Relaxed structures: Ta4Au

The outermost plane of Ta on both faces of a (001) film of Ta4Au was replaced by V, Nb or Mo. The film has 5 atoms in its cell. They relaxed, at the in-plane lattice that an earlier step gave it.

A (001) film of Ta4Au, about 11 Å thick ({110} on the underlying cubic axes), relaxed in PBEsol (Quantum ESPRESSO):
5
Lattice="2.8261 -0.0007 0 -0.7562 2.723 0 0 0 22.0282" pbc="T T F"
Ta 1.035 1.361 6.588
Ta 0 0 8.758
Au 1.035 1.361 11.014
Ta 0 0 13.27
Ta 1.035 1.361 15.44

A (001) film of Ta4Au, about 11 Å thick ({110} on the underlying cubic axes), relaxed in r2SCAN (VASP):
5
Lattice="2.8261 -0.0007 0 -0.7562 2.723 0 0 0 22.0282" pbc="T T F"
Ta 1.035 1.361 6.528
Ta 0 0 8.726
Au 1.035 1.361 11.014
Ta 0 0 13.303
Ta 1.035 1.361 15.501

A (001) film of Ta4Au, about 11 Å thick ({110} on the underlying cubic axes), with V for the outermost Ta, relaxed in PBEsol (Quantum ESPRESSO):
5
Lattice="2.8261 -0.0007 0 -0.7562 2.723 0 0 0 21.8588" pbc="T T F"
V 1.035 1.361 6.742
Ta 0 0 8.665
Au 1.035 1.361 10.929
Ta 0 0 13.193
V 1.035 1.361 15.117

A (001) film of Ta4Au, about 11 Å thick ({110} on the underlying cubic axes), with V for the outermost Ta, relaxed in r2SCAN (VASP):
5
Lattice="2.8261 -0.0007 0 -0.7562 2.723 0 0 0 21.8588" pbc="T T F"
V 1.035 1.361 6.675
Ta 0 0 8.63
Au 1.035 1.361 10.929
Ta 0 0 13.229
V 1.035 1.361 15.184

A (001) film of Ta4Au, about 11 Å thick ({110} on the underlying cubic axes), with Nb for the outermost Ta, relaxed in PBEsol (Quantum ESPRESSO):
5
Lattice="2.8261 -0.0007 0 -0.7562 2.723 0 0 0 21.8588" pbc="T T F"
Nb 1.035 1.361 6.506
Ta 0 0 8.673
Au 1.035 1.361 10.929
Ta 0 0 13.185
Nb 1.035 1.361 15.353

A (001) film of Ta4Au, about 11 Å thick ({110} on the underlying cubic axes), with Nb for the outermost Ta, relaxed in r2SCAN (VASP):
5
Lattice="2.8261 -0.0007 0 -0.7562 2.723 0 0 0 21.8588" pbc="T T F"
Nb 1.035 1.361 6.442
Ta 0 0 8.64
Au 1.035 1.361 10.929
Ta 0 0 13.219
Nb 1.035 1.361 15.417

A (001) film of Ta4Au, about 11 Å thick ({110} on the underlying cubic axes), with Mo for the outermost Ta, relaxed in PBEsol (Quantum ESPRESSO):
5
Lattice="2.8261 -0.0007 0 -0.7562 2.723 0 0 0 21.8588" pbc="T T F"
Mo 1.035 1.361 6.647
Ta 0 0 8.67
Au 1.035 1.361 10.929
Ta 0 0 13.189
Mo 1.035 1.361 15.212

A (001) film of Ta4Au, about 11 Å thick ({110} on the underlying cubic axes), with Mo for the outermost Ta, relaxed in r2SCAN (VASP):
5
Lattice="2.8261 -0.0007 0 -0.7562 2.723 0 0 0 21.8588" pbc="T T F"
Mo 1.035 1.361 6.577
Ta 0 0 8.64
Au 1.035 1.361 10.929
Ta 0 0 13.219
Mo 1.035 1.361 15.282
